Relaxed point defects in Li2Mg3Ge2Se8 (P21)

Each is one defect in a periodic cell, named by the atoms that it adds and removes. Nearby atoms may have rearranged, and its site needn't be the most stable one. Unless it was free, the lattice is the bulk crystal's, which may come from another functional.

One interstitial Ge atom (Ge9Li8Mg12Se32, charge +4), relaxed in r2SCAN:
61
Lattice="8.0132 -6.6254 0.1839 8.0132 6.6254 0.1839 0.2768 0 14.4823" pbc="T T T"
Li 2.13 -0.003 1.161
Li 5.967 -0.085 1.266
Se 5.98 -3.996 1.386
Li 10.108 -0.051 1.405
Li 14.029 0.122 1.351
Se 5.996 2.503 1.417
Se 10.166 2.491 1.526
Se 10.189 -4.095 1.734
Ge 4.026 -3.276 2.5
Se 3.988 -0.927 2.472
Ge 12.136 -3.174 2.599
Se 12.129 -0.864 2.636
Mg 8.077 3.419 2.604
Se 8.027 5.959 2.707
Se 8.029 -0.683 2.815
Mg 7.965 -3.286 2.858
Ge 0.242 0.034 4.716
Mg 4.123 -0.132 4.827
Mg 11.957 0.055 4.957
Se 4.117 2.613 4.956
Se 12.156 2.609 4.968
Ge 8.018 -0.134 5.062
Se 8.041 2.458 5.083
Se 7.794 -4.322 5.216
Se 6.142 -0.927 6.19
Se 1.962 -0.631 6.159
Ge 6.091 3.322 6.202
Se 9.913 -0.672 6.338
Se 14.168 -0.875 6.351
Mg 10.171 3.427 6.361
Mg 9.791 -3.285 6.477
Se 6.135 2.586 8.509
Se 6.246 -4.02 8.555
Mg 6.232 -0.194 8.69
Se 10.076 2.345 8.679
Se 9.987 -4.328 8.777
Mg 14.232 0.057 9.036
Se 8.429 -0.979 9.636
Se 8.461 5.761 9.604
Ge 8.328 3.447 9.785
Ge 8.112 -3.312 9.866
Se 4.052 -0.739 9.869
Mg 11.885 -3.232 10.093
Se 12.046 -0.679 10.075
Mg 12.147 3.283 10.078
Mg 0.252 0.006 11.859
Se 8.104 2.537 11.899
Mg 8.276 -0.071 12.003
Se 8.162 -4.052 12.089
Ge 4.221 0.003 12.125
Se 4.209 2.357 12.167
Ge 12.22 0.013 12.361
Se 12.176 2.355 12.415
Se 2.279 -0.789 13.241
Se 6.138 -0.752 13.279
Li 6.116 -3.279 13.377
Li 6.136 3.311 13.36
Li 10.221 -3.362 13.514
Se 10.283 -0.807 13.456
Se 14.152 -0.802 13.46
Li 10.171 3.287 13.484

One interstitial Ge atom (Ge9Li8Mg12Se32, charge +2), loosely relaxed in r2SCAN:
61
Lattice="8.0132 -6.6254 0.1839 8.0132 6.6254 0.1839 0.2768 0 14.4823" pbc="T T T"
Li 1.966 0.009 1.19
Li 5.8 -0.083 1.298
Se 5.726 2.466 1.338
Se 5.747 -4.12 1.376
Se 9.843 -4.064 1.378
Li 9.925 -0.047 1.396
Li 13.835 -0.008 1.446
Se 9.925 2.486 1.5
Ge 11.769 -3.285 2.487
Se 3.832 -1.014 2.47
Se 11.869 -0.95 2.63
Mg 7.778 3.339 2.606
Ge 11.825 3.261 2.684
Se 7.854 5.885 2.69
Mg 7.767 -3.372 2.779
Se 7.81 -0.759 2.777
Se 3.714 2.513 4.556
Mg 3.843 -0.1 4.788
Se 11.951 2.504 4.946
Ge 7.837 -0.101 5.011
Mg 11.842 -0.091 5
Se 7.62 -4.369 5.142
Ge 15.966 -0.071 5.107
Se 7.883 2.391 5.052
Se 1.736 -0.72 6.125
Mg 9.7 -3.383 6.295
Se 5.918 -0.698 6.257
Se 9.692 -0.749 6.301
Se 14.023 -0.991 6.36
Ge 5.746 2.956 6.368
Mg 9.986 3.328 6.37
Se 6.587 -4.081 8.553
Se 10.318 -4.234 8.661
Se 10.36 2.374 8.738
Mg 6.496 -0.127 8.771
Se 6.639 2.513 8.842
Mg 14.518 -0.059 8.92
Se 8.667 -0.995 9.713
Se 8.692 5.683 9.723
Mg 4.451 -3.367 9.833
Ge 8.441 -3.346 9.855
Se 4.327 -0.774 9.924
Mg 4.317 3.288 9.878
Ge 8.59 3.346 9.99
Se 12.356 -0.756 10.089
Mg 0.504 -0.037 11.914
Se 8.439 -4.095 12.078
Mg 8.526 -0.06 12.079
Ge 4.47 -0.032 12.176
Se 4.44 2.319 12.192
Se 8.51 2.529 12.177
Ge 12.491 -0.019 12.35
Se 12.466 2.327 12.359
Se 2.538 -0.84 13.28
Li 10.437 -3.351 13.421
Li 6.363 -3.323 13.391
Se 6.387 -0.786 13.353
Li 6.37 3.289 13.367
Se 10.559 -0.835 13.451
Se 14.395 -0.802 13.528
Li 10.519 3.259 13.552

One interstitial Ge atom (Ge9Li8Mg12Se32, charge +3, atomic moments summing to 0.7 μB), loosely relaxed in r2SCAN:
61
Lattice="8.0132 -6.6254 0.1839 8.0132 6.6254 0.1839 0.2768 0 14.4823" pbc="T T T"
Li 2.021 -0.026 1.173
Li 5.865 -0.116 1.297
Se 5.832 -4.089 1.38
Li 10.011 -0.091 1.403
Li 13.914 0.026 1.407
Se 5.826 2.447 1.398
Se 9.996 -4.107 1.543
Se 10.025 2.448 1.489
Se 3.882 -0.996 2.47
Ge 11.925 -3.269 2.574
Se 11.988 -0.947 2.639
Mg 7.908 3.326 2.612
Ge 11.899 3.279 2.672
Se 7.916 5.875 2.689
Mg 7.842 -3.354 2.801
Se 7.908 -0.759 2.783
Se 3.874 2.52 4.736
Mg 3.978 -0.146 4.812
Se 12.06 2.528 4.94
Ge 8.08 6.592 4.892
Ge 7.938 -0.108 5.01
Mg 11.893 -0.042 4.977
Se 7.947 2.405 5.077
Se 7.707 -4.353 5.165
Se 1.82 -0.718 6.116
Se 6.051 -0.812 6.202
Se 14.101 -0.928 6.347
Se 9.795 -0.754 6.299
Ge 5.939 3.174 6.265
Mg 10.07 3.337 6.343
Mg 9.737 -3.369 6.4
Se 6.474 -4.058 8.575
Se 10.192 -4.305 8.742
Mg 6.413 -0.187 8.719
Se 10.233 2.343 8.705
Se 6.43 2.516 8.72
Mg 14.429 -0.009 8.96
Se 8.599 -0.999 9.681
Se 8.616 5.696 9.658
Mg 4.323 -3.377 9.861
Ge 8.322 -3.34 9.896
Se 4.24 -0.781 9.896
Ge 8.475 3.375 9.892
Mg 12.156 -3.309 10.096
Se 12.264 -0.744 10.073
Mg 0.433 -0.044 11.89
Mg 8.452 -0.079 12.049
Se 8.339 -4.101 12.114
Ge 4.405 -0.038 12.149
Se 8.347 2.519 12.052
Se 4.352 2.315 12.206
Ge 12.413 -0.024 12.347
Se 12.357 2.32 12.386
Se 2.469 -0.845 13.255
Se 6.315 -0.789 13.325
Li 6.267 -3.317 13.391
Se 10.481 -0.848 13.442
Li 6.281 3.278 13.389
Li 10.364 -3.385 13.498
Se 14.322 -0.828 13.497
Li 10.38 3.246 13.511

One interstitial Ge atom (Ge9Li8Mg12Se32, charge +1, atomic moments summing to 0.6 μB), loosely relaxed in r2SCAN:
61
Lattice="8.0132 -6.6254 0.1839 8.0132 6.6254 0.1839 0.2768 0 14.4823" pbc="T T T"
Li 2.017 0.003 1.189
Li 5.832 -0.094 1.322
Se 5.746 2.458 1.347
Se 5.756 -4.12 1.384
Se 9.88 -4.066 1.363
Li 9.955 -0.053 1.429
Li 13.894 -0.018 1.458
Se 9.954 2.469 1.495
Ge 11.792 -3.287 2.488
Se 3.868 -1.016 2.495
Se 7.925 5.878 2.542
Se 11.917 -0.955 2.629
Mg 7.806 3.366 2.62
Ge 11.835 3.258 2.702
Mg 7.799 -3.36 2.774
Se 7.851 -0.758 2.752
Se 3.743 2.505 4.557
Mg 3.855 -0.126 4.837
Se 11.955 2.476 4.949
Mg 11.834 -0.118 5.016
Ge 7.855 -0.046 4.982
Se 7.663 -4.261 5.117
Ge 15.922 -0.057 5.071
Se 7.791 2.421 5.078
Se 1.774 -0.745 6.138
Se 5.97 -0.747 6.211
Mg 9.711 -3.352 6.274
Se 9.691 -0.733 6.289
Mg 9.943 3.334 6.334
Ge 5.626 3.053 6.388
Se 13.825 -1.074 6.482
Se 6.58 -4.129 8.574
Se 10.306 -4.232 8.663
Mg 6.491 -0.106 8.695
Se 10.328 2.375 8.731
Se 6.645 2.529 8.822
Mg 14.483 -0.119 8.901
Se 8.626 -1.004 9.72
Se 8.661 5.678 9.746
Mg 4.432 -3.382 9.816
Ge 8.424 -3.361 9.863
Se 4.339 -0.785 9.901
Mg 4.319 3.292 9.851
Ge 8.575 3.341 10.005
Se 12.321 -0.756 10.106
Mg 0.485 -0.037 11.936
Se 8.439 -4.093 12.099
Mg 8.509 -0.053 12.085
Ge 4.482 -0.028 12.147
Se 4.445 2.326 12.175
Se 8.526 2.536 12.205
Ge 12.478 -0.014 12.351
Se 12.46 2.336 12.36
Se 2.557 -0.823 13.267
Li 6.354 -3.332 13.412
Li 10.453 -3.342 13.422
Se 6.374 -0.794 13.353
Li 6.371 3.279 13.386
Se 10.548 -0.82 13.468
Se 14.367 -0.813 13.531
Li 10.533 3.273 13.58

Se in place of one Li atom (Ge8Li7Mg12Se33, charge +1), loosely relaxed in r2SCAN:
60
Lattice="8.0132 -6.6254 0.1839 8.0132 6.6254 0.1839 0.2768 0 14.4823" pbc="T T T"
Se 13.369 0.201 0.957
Li 1.929 -0.107 1.342
Se 5.991 -3.907 1.381
Li 6.02 -0.051 1.374
Li 9.999 0.042 1.37
Se 6.008 2.523 1.441
Se 10.144 -4.171 1.524
Se 10.073 2.578 1.523
Se 3.976 -0.917 2.488
Ge 4.031 3.155 2.546
Se 11.894 -1.049 2.653
Ge 11.953 3.37 2.711
Se 8.028 -0.834 2.787
Mg 8.104 -3.425 2.937
Mg 8.004 3.401 2.887
Se 7.887 5.958 2.939
Se 4.182 2.531 4.809
Mg 4.169 -0.09 4.892
Se 12.205 2.581 4.921
Ge 0.162 -0.02 4.977
Ge 8.14 -0.005 5.008
Mg 12.306 -0.01 5.022
Se 7.903 2.339 5.194
Se 7.913 -4.286 5.303
Se 6.275 -0.954 6.154
Se 2.048 -0.79 6.201
Se 10.076 -0.731 6.191
Mg 10.045 -3.326 6.291
Mg 10.039 3.236 6.268
Se 14.257 -0.943 6.426
Se 6.354 -4.022 8.61
Mg 6.349 -0.028 8.599
Se 6.375 2.575 8.582
Se 10.13 -4.261 8.726
Se 10.136 2.378 8.736
Mg 14.344 0.014 8.821
Se 8.485 -0.942 9.653
Se 8.442 5.684 9.7
Mg 4.185 -3.294 9.828
Ge 8.253 -3.287 9.826
Mg 4.202 3.263 9.813
Ge 8.244 3.33 9.829
Se 4.181 -0.704 9.898
Se 12.123 -0.749 9.941
Mg 0.412 0.031 11.843
Mg 8.256 -0.002 12.002
Se 8.274 -4.047 12.084
Ge 4.289 0.033 12.147
Ge 12.13 0.033 12.147
Se 8.287 2.575 12.076
Se 4.255 2.387 12.194
Se 12.259 2.358 12.361
Li 6.214 -3.266 13.307
Se 14.087 -0.886 13.261
Se 2.363 -0.77 13.291
Se 6.18 -0.743 13.344
Se 10.303 -0.778 13.399
Li 6.23 3.107 13.442
Li 10.283 -3.335 13.529
Li 10.285 3.315 13.506

Se in place of one Li atom (Ge8Li7Mg12Se33, charge +3), relaxed in r2SCAN:
60
Lattice="8.0132 -6.6254 0.1839 8.0132 6.6254 0.1839 0.2768 0 14.4823" pbc="T T T"
Li 2.131 0.05 1.114
Li 5.997 -0.029 1.276
Li 9.984 0.071 1.333
Se 5.835 -4.013 1.446
Se 5.889 2.562 1.372
Se 10.056 -4.021 1.469
Se 10.014 2.58 1.493
Se 14.02 -0.034 1.576
Se 3.983 -0.956 2.468
Ge 3.951 3.184 2.514
Se 11.958 -0.893 2.698
Se 8.018 -0.731 2.75
Mg 7.907 3.184 2.844
Ge 11.787 3.349 2.814
Se 8.061 5.882 2.828
Mg 8.032 -3.282 2.886
Se 4.057 2.595 4.769
Mg 4.121 -0.033 4.859
Ge 8.007 0.015 5.016
Se 12.044 2.653 5.03
Se 7.727 -4.206 5.219
Mg 12.099 0.09 5.18
Se 7.74 2.357 5.201
Ge 15.993 0.095 5.361
Se 1.888 -0.742 6.024
Se 6.167 -0.965 6.142
Se 9.915 -0.748 6.197
Mg 9.907 -3.342 6.304
Mg 9.839 3.257 6.344
Se 14.143 -0.945 6.367
Se 6.397 -4.058 8.59
Mg 6.41 -0.043 8.616
Se 6.42 2.563 8.564
Se 10.157 -4.297 8.687
Se 10.166 2.346 8.729
Mg 14.398 -0.014 8.867
Se 8.57 -0.968 9.63
Se 8.529 5.647 9.658
Mg 4.231 -3.326 9.807
Ge 8.293 -3.308 9.807
Mg 4.238 3.165 9.818
Ge 8.277 3.3 9.838
Se 4.242 -0.737 9.877
Se 12.276 -0.828 10.126
Mg 0.488 0.01 11.801
Mg 8.331 -0.029 11.986
Se 8.344 -4.076 12.054
Ge 4.378 -0.022 12.123
Se 8.321 2.549 12.079
Se 4.324 2.324 12.199
Ge 12.219 0.053 12.29
Se 12.305 2.372 12.377
Se 2.432 -0.807 13.249
Li 6.294 -3.329 13.253
Se 6.263 -0.812 13.336
Li 10.343 -3.319 13.409
Li 6.273 3.204 13.355
Li 10.303 3.312 13.45
Se 10.362 -0.781 13.451
Se 14.211 -0.808 13.463

Se in place of one Li atom (Ge8Li7Mg12Se33, charge -1), loosely relaxed in r2SCAN:
60
Lattice="8.0132 -6.6254 0.1839 8.0132 6.6254 0.1839 0.2768 0 14.4823" pbc="T T T"
Li 1.927 -0.024 1.289
Li 5.953 -0.079 1.398
Se 5.754 -4.168 1.523
Se 10.004 -4.078 1.531
Se 5.828 2.44 1.508
Li 10.11 0.027 1.551
Se 9.987 2.582 1.593
Se 3.905 -0.893 2.52
Se 12.147 -0.953 2.578
Ge 11.898 -3.26 2.738
Mg 7.853 -3.392 2.827
Se 8.003 -0.787 2.78
Mg 7.856 3.419 2.803
Ge 11.906 3.376 2.783
Se 7.891 5.974 2.905
Se 4.034 2.624 4.822
Mg 4.035 0.035 4.868
Mg 12.12 -0.012 4.938
Ge 8.033 0.054 4.991
Se 12.042 2.599 5.031
Ge 8.041 -6.563 5.121
Se 7.805 -4.202 5.247
Se 7.791 2.403 5.166
Se 6.146 -0.857 6.146
Se 1.923 -0.704 6.169
Se 9.929 -0.669 6.23
Mg 9.929 -3.268 6.274
Mg 9.91 3.322 6.27
Se 14.144 -0.856 6.421
Se 6.4 -4.071 8.646
Mg 6.378 0.025 8.582
Se 6.419 2.638 8.64
Se 10.152 -4.203 8.724
Se 10.16 2.431 8.734
Mg 14.365 -0.052 8.88
Se 8.461 -0.935 9.701
Se 8.552 5.723 9.737
Mg 4.235 -3.304 9.836
Ge 8.273 -3.294 9.879
Se 4.269 -0.724 9.881
Se 12.033 -0.737 9.902
Mg 4.216 3.276 9.869
Ge 8.306 3.379 9.894
Mg 0.477 0.004 12.018
Se 8.325 -4.06 12.112
Mg 8.293 -0.02 12.065
Se 8.34 2.556 12.119
Ge 4.436 -0.052 12.16
Ge 12.072 0.052 12.151
Se 4.374 2.307 12.219
Se 12.291 2.365 12.385
Se 14.048 -1.132 12.69
Se 2.542 -0.827 13.268
Se 6.291 -0.861 13.387
Li 6.259 -3.469 13.547
Li 10.365 -3.351 13.534
Se 10.311 -0.757 13.478
Li 6.28 3.161 13.576
Li 10.324 3.291 13.606
Se 15.196 -0.438 14.623

Se in place of one Li atom (Ge8Li7Mg12Se33, charge -3), loosely relaxed in r2SCAN:
60
Lattice="8.0132 -6.6254 0.1839 8.0132 6.6254 0.1839 0.2768 0 14.4823" pbc="T T T"
Se 7.941 4.919 0.296
Li 1.79 -0.167 1.217
Li 5.916 -0.273 1.323
Se 5.898 -4.177 1.449
Se 10.01 -4.149 1.527
Li 10.206 -0.216 1.462
Se 5.757 2.24 1.496
Se 10.159 2.315 1.59
Se 3.861 -1.032 2.483
Mg 7.923 3.449 2.461
Se 12.234 -1.088 2.617
Ge 11.921 -3.396 2.749
Se 8.029 -0.884 2.736
Ge 11.993 3.228 2.73
Mg 7.913 -3.499 2.89
Se 7.951 5.971 3.116
Mg 3.972 -0.063 4.837
Mg 12.165 -0.063 4.945
Ge 8.049 0.071 4.892
Se 7.867 2.425 4.93
Se 3.999 2.526 4.852
Se 12.135 2.549 5.014
Ge 8.046 -6.567 5.299
Se 7.82 -4.172 5.352
Se 6.167 -0.823 6.075
Se 9.927 -0.64 6.191
Mg 9.933 3.312 6.158
Mg 9.945 -3.234 6.314
Se 1.966 -0.738 6.331
Se 14.087 -0.806 6.57
Mg 6.378 0.072 8.5
Se 6.378 2.679 8.49
Se 10.136 2.525 8.648
Se 6.343 -3.968 8.683
Se 10.142 -4.128 8.761
Mg 14.27 0.07 8.967
Se 8.429 -0.91 9.671
Se 4.243 -0.556 9.736
Mg 4.152 -3.133 9.833
Ge 8.234 3.405 9.793
Ge 8.237 -3.266 9.927
Se 12.014 -0.607 9.938
Se 8.369 5.765 9.875
Mg 12.258 -3.181 10.002
Mg 8.277 0.07 12.011
Ge 4.445 0.174 12.03
Se 8.245 2.615 11.986
Se 8.275 -4.13 12.125
Ge 12.102 0.152 12.227
Se 4.459 2.552 12.165
Se 12.043 2.538 12.338
Mg 8.221 6.404 12.404
Se 6.264 -0.798 13.243
Se 2.585 -0.64 13.163
Li 6.115 -3.425 13.395
Se 10.21 -0.751 13.396
Li 10.35 -3.334 13.48
Se 13.878 -0.601 13.49
Li 6.336 3.53 13.659
Li 10.114 3.496 13.727

Se in place of one Li atom (Ge8Li7Mg12Se33, charge +2, atomic moments summing to 0.7 μB), relaxed in r2SCAN:
60
Lattice="8.0132 -6.6254 0.1839 8.0132 6.6254 0.1839 0.2768 0 14.4823" pbc="T T T"
Li 2.093 0.034 1.128
Li 6.009 -0.084 1.31
Li 10.09 0.09 1.315
Se 5.9 -3.92 1.403
Se 5.916 2.511 1.38
Se 10.056 -4.048 1.507
Se 10.087 2.595 1.472
Se 14.13 -0.425 1.631
Se 3.958 -0.884 2.494
Ge 3.975 3.142 2.53
Se 12.051 -0.966 2.694
Ge 11.914 3.396 2.732
Se 8.107 -0.701 2.772
Mg 7.974 3.133 2.833
Mg 7.986 -3.268 2.868
Se 8.122 5.81 2.946
Se 4.089 2.575 4.795
Mg 4.134 -0.042 4.892
Ge 8.07 0.036 5.037
Se 12.091 2.674 4.971
Mg 12.163 0.122 5.145
Ge 8.057 -6.529 5.225
Se 7.79 -4.201 5.225
Se 7.793 2.374 5.215
Se 6.219 -0.96 6.142
Se 1.949 -0.713 6.143
Se 9.987 -0.718 6.216
Mg 9.949 -3.312 6.305
Mg 9.914 3.295 6.302
Se 14.177 -0.922 6.376
Se 6.377 -4.057 8.584
Mg 6.364 -0.036 8.616
Se 6.384 2.567 8.567
Se 10.14 -4.265 8.7
Se 10.141 2.378 8.706
Mg 14.343 -0.018 8.865
Se 8.505 -0.962 9.646
Se 8.468 5.66 9.678
Mg 4.208 -3.319 9.794
Ge 8.261 -3.306 9.817
Mg 4.215 3.236 9.813
Ge 8.25 3.31 9.828
Se 4.19 -0.729 9.862
Se 12.158 -0.775 10.019
Mg 0.342 -0.004 11.834
Mg 8.276 -0.035 12.002
Se 8.302 -4.07 12.063
Ge 4.304 -0.002 12.111
Se 8.292 2.541 12.064
Ge 12.195 0.041 12.223
Se 4.274 2.344 12.183
Se 12.273 2.37 12.342
Se 2.357 -0.793 13.233
Li 6.235 -3.337 13.292
Se 6.185 -0.801 13.32
Li 6.232 3.224 13.344
Li 10.306 -3.316 13.449
Se 10.33 -0.774 13.42
Se 14.111 -0.836 13.381
Li 10.287 3.309 13.441

Se in place of one Li atom (Ge8Li7Mg12Se33, charge -2, atomic moments summing to 0.7 μB), loosely relaxed in r2SCAN:
60
Lattice="8.0132 -6.6254 0.1839 8.0132 6.6254 0.1839 0.2768 0 14.4823" pbc="T T T"
Se 7.848 4.971 0.278
Li 1.783 -0.073 1.25
Se 5.795 -4.168 1.441
Li 5.915 -0.237 1.355
Se 9.937 -4.103 1.529
Li 10.142 -0.075 1.509
Se 5.698 2.274 1.522
Se 10.004 2.485 1.542
Se 3.842 -0.961 2.47
Se 12.197 -1.026 2.568
Mg 7.775 3.502 2.57
Ge 11.848 -3.331 2.738
Se 8.003 -0.845 2.747
Ge 11.898 3.303 2.701
Mg 7.822 -3.461 2.881
Se 7.913 6.028 3.105
Mg 3.951 0.001 4.831
Se 3.951 2.593 4.835
Mg 12.12 -0.034 4.918
Ge 8.002 0.09 4.917
Se 7.806 2.442 4.99
Se 12.057 2.579 4.962
Ge 7.994 -6.528 5.297
Se 7.768 -4.145 5.345
Se 6.118 -0.817 6.085
Se 9.896 -0.615 6.189
Mg 9.897 3.333 6.171
Mg 9.899 -3.208 6.315
Se 1.924 -0.707 6.279
Se 14.047 -0.802 6.545
Mg 6.396 0.036 8.52
Se 6.408 2.646 8.52
Se 10.172 2.487 8.649
Se 10.167 -4.166 8.744
Se 6.379 -4.019 8.693
Mg 14.301 0.021 8.955
Se 8.472 -0.942 9.668
Se 4.276 -0.639 9.793
Ge 8.278 3.366 9.798
Se 8.451 5.726 9.781
Ge 8.276 -3.294 9.912
Mg 4.192 -3.226 9.853
Mg 12.275 -3.245 10.008
Se 12.077 -0.653 10.033
Mg 8.363 -0.003 12.018
Se 8.324 2.544 11.989
Se 8.325 -4.103 12.136
Ge 4.499 0.1 12.056
Se 4.466 2.463 12.167
Mg 8.361 6.505 12.235
Ge 12.17 0.108 12.311
Se 12.167 2.478 12.398
Se 2.6 -0.647 13.183
Se 6.323 -0.799 13.291
Se 14.089 -0.833 13.321
Li 6.194 -3.373 13.443
Li 10.399 -3.358 13.514
Se 10.297 -0.77 13.477
Li 6.377 3.29 13.615
Li 10.156 3.475 13.599

Se in place of one Mg atom (Ge8Li8Mg11Se33, charge +2), loosely relaxed in r2SCAN:
60
Lattice="8.0132 -6.6254 0.1839 8.0132 6.6254 0.1839 0.2768 0 14.4823" pbc="T T T"
Li 2.048 -0.031 1.228
Li 5.925 -0.037 1.263
Se 5.897 -4.084 1.444
Li 10.031 0.024 1.393
Li 13.947 -0.007 1.482
Se 5.865 2.531 1.478
Se 10.068 2.559 1.519
Se 10.029 -4.097 1.591
Se 3.971 -0.921 2.488
Ge 11.932 -3.236 2.65
Se 11.953 -0.907 2.67
Se 7.957 -0.7 2.75
Ge 11.956 3.352 2.698
Mg 7.908 -3.255 2.814
Mg 7.97 3.34 2.794
Se 7.972 5.931 2.779
Se 4.131 2.596 4.836
Mg 4.04 -0.152 4.878
Ge 7.923 0.079 4.957
Mg 12.121 0.07 4.993
Se 12.112 2.642 4.974
Ge 8.047 6.548 5.035
Se 7.742 2.423 5.171
Se 7.842 -4.246 5.276
Se 1.877 -0.746 6.14
Se 10.012 -3.303 6.192
Se 6.148 -0.921 6.163
Se 9.875 -0.57 6.245
Se 14.139 -0.851 6.347
Mg 9.925 3.264 6.275
Se 6.357 -4.067 8.546
Mg 6.352 -0.031 8.645
Se 6.405 2.565 8.558
Se 10.131 -4.351 8.685
Se 10.155 2.345 8.683
Mg 14.364 -0.047 8.868
Se 8.522 -0.984 9.624
Se 8.508 5.643 9.66
Ge 8.192 -3.302 9.807
Ge 8.279 3.294 9.823
Se 4.19 -0.744 9.874
Mg 4.295 3.28 9.854
Mg 12.214 3.268 10.02
Se 12.204 -0.764 10.079
Mg 0.355 -0.103 11.854
Se 8.39 -4.133 11.99
Mg 8.389 -0.05 12.014
Ge 4.349 -0.016 12.133
Se 8.344 2.529 12.051
Se 4.316 2.337 12.198
Ge 12.361 -0.015 12.333
Se 12.368 2.336 12.374
Se 2.414 -0.798 13.265
Se 6.26 -0.807 13.299
Li 6.312 -3.362 13.386
Se 10.414 -0.797 13.448
Li 6.277 3.268 13.382
Li 10.346 -3.337 13.514
Se 14.257 -0.809 13.526
Li 10.366 3.279 13.48

Se in place of one Mg atom (Ge8Li8Mg11Se33, charge +4), loosely relaxed in r2SCAN:
60
Lattice="8.0132 -6.6254 0.1839 8.0132 6.6254 0.1839 0.2768 0 14.4823" pbc="T T T"
Li 2.046 0.074 1.084
Li 13.761 0.05 1.333
Se 5.736 -4.014 1.407
Li 5.938 -0.045 1.404
Se 5.97 2.724 1.397
Se 9.777 2.764 1.391
Se 10.051 -3.997 1.515
Li 9.925 -0.001 1.483
Se 3.838 -0.842 2.513
Ge 3.874 -3.165 2.568
Se 11.932 -0.852 2.739
Se 7.865 3.48 2.722
Se 7.867 5.884 2.673
Ge 11.822 -3.167 2.833
Mg 7.851 -3.128 2.787
Se 7.896 -0.501 2.992
Se 4.04 2.621 4.816
Mg 4.007 0.012 4.894
Se 11.779 2.559 4.897
Se 7.652 -4.293 5.062
Mg 11.93 -0.042 5.135
Ge 7.884 -0.121 5.34
Ge 15.903 0.001 5.283
Se 7.502 2.325 5.98
Se 1.791 -0.66 6.071
Se 5.963 -1.138 6.213
Mg 9.803 -3.464 6.272
Se 14.054 -0.965 6.359
Se 9.827 -0.857 6.41
Mg 9.91 3.413 6.405
Se 6.75 2.242 8.252
Se 6.542 -4.096 8.584
Se 10.494 2.303 8.628
Se 10.224 -4.406 8.657
Mg 6.465 -0.48 8.672
Mg 14.461 -0.06 8.817
Se 8.615 5.563 9.579
Se 8.669 -1.074 9.717
Ge 8.618 3.22 9.677
Mg 4.441 -3.386 9.903
Ge 8.413 -3.41 9.864
Mg 12.116 -3.296 9.936
Se 4.279 -0.795 9.912
Se 12.317 -0.748 10.064
Mg 0.466 -0.06 11.776
Se 8.306 2.388 11.824
Se 8.407 -4.123 12.098
Mg 8.475 -0.192 12.072
Ge 4.45 -0.01 12.13
Se 4.445 2.351 12.062
Ge 12.434 -0.029 12.336
Se 12.352 2.324 12.449
Li 6.402 3.39 13.105
Li 10.231 3.375 13.101
Se 2.487 -0.779 13.221
Li 6.316 -3.265 13.345
Li 10.459 -3.343 13.418
Se 6.32 -0.709 13.414
Se 10.525 -0.802 13.515
Se 14.377 -0.767 13.479

Se in place of one Mg atom (Ge8Li8Mg11Se33, charge -2), loosely relaxed in r2SCAN:
60
Lattice="8.0132 -6.6254 0.1839 8.0132 6.6254 0.1839 0.2768 0 14.4823" pbc="T T T"
Li 2.017 0.085 1.183
Se 5.838 -4.072 1.291
Li 5.899 0.059 1.27
Se 5.827 2.581 1.331
Se 9.993 2.547 1.393
Se 10.011 -4.029 1.459
Li 10.085 -0.008 1.697
Li 13.802 0.013 1.697
Se 3.925 -0.932 2.331
Ge 11.897 3.326 2.641
Se 7.992 5.895 2.632
Mg 7.855 -3.355 2.74
Ge 11.913 -3.194 2.692
Se 7.821 -0.784 2.655
Mg 7.894 3.303 2.703
Se 11.964 -0.932 3.02
Mg 4.004 -0.065 4.693
Ge 0.123 -0.019 4.702
Se 12.072 2.356 4.72
Se 4 2.487 4.709
Ge 7.829 -0.054 4.925
Se 7.715 2.326 5.049
Se 7.807 -4.32 5.127
Se 1.958 -0.923 5.91
Mg 9.991 3.044 6.006
Mg 9.941 -3.218 6.139
Se 5.942 -0.928 6.127
Se 9.698 -0.692 6.064
Se 6.644 5.311 6.262
Se 12.596 -0.303 6.928
Mg 6.389 -0.052 8.521
Se 10.196 -4.164 8.614
Se 6.467 -4.047 8.573
Se 10.183 2.431 8.625
Se 6.43 2.565 8.573
Mg 14.325 -0.021 8.808
Se 8.519 -0.906 9.684
Se 8.473 5.709 9.717
Ge 8.334 -3.269 9.806
Ge 8.319 3.345 9.789
Mg 12.256 -3.254 9.909
Se 4.258 -0.778 9.85
Mg 12.28 3.22 9.974
Se 12.256 -0.689 10.256
Mg 0.299 0.002 11.9
Se 8.345 2.588 12.038
Se 8.362 -4.034 12.053
Ge 4.354 0.043 12.068
Mg 8.405 0.003 12.066
Se 4.317 2.401 12.086
Se 12.337 2.395 12.378
Ge 12.35 0.023 12.486
Se 2.418 -0.73 13.209
Se 6.238 -0.723 13.293
Li 6.279 -3.272 13.365
Li 6.249 3.336 13.368
Li 10.367 -3.277 13.506
Li 10.344 3.348 13.477
Se 10.384 -0.718 13.601
Se 14.267 -0.734 13.668
